Relaxed structures from a DFT study of the gas-phase protolysis GaF3 + CH3OH → Ga(CH3O)F2 + HF

They can include metastable forms and fragments. Learned potentials proposed many of the starting structures.

A free molecule (1 C, 2 F, 1 Ga, 3 H and 1 O atoms, singlet), relaxed in ωB97X-D3(BJ):
8
pbc="F F F"
Ga 1.331 0.061 0.706
C -1.155 -0.159 -0.506
H -1.486 -1.006 -1.129
H -0.698 0.601 -1.163
H -2.04 0.286 -0.022
O -0.259 -0.641 0.493
F 2.42 -0.507 1.929
F 1.887 1.365 -0.31

The reactants' complex (1 C, 3 F, 1 Ga, 4 H and 1 O atoms, singlet), relaxed in ωB97X-D3(BJ):
10
pbc="F F F"
Ga -0.34 1.158 -1.028
F -2.057 1.088 -1.349
F 0.151 2.101 0.373
F 0.796 1.059 -2.367
C 0.114 -0.903 1.1
H -0.883 -0.621 1.458
H 0.292 -1.97 1.293
H 0.873 -0.274 1.586
O 0.111 -0.677 -0.331
H 0.944 -0.962 -0.735
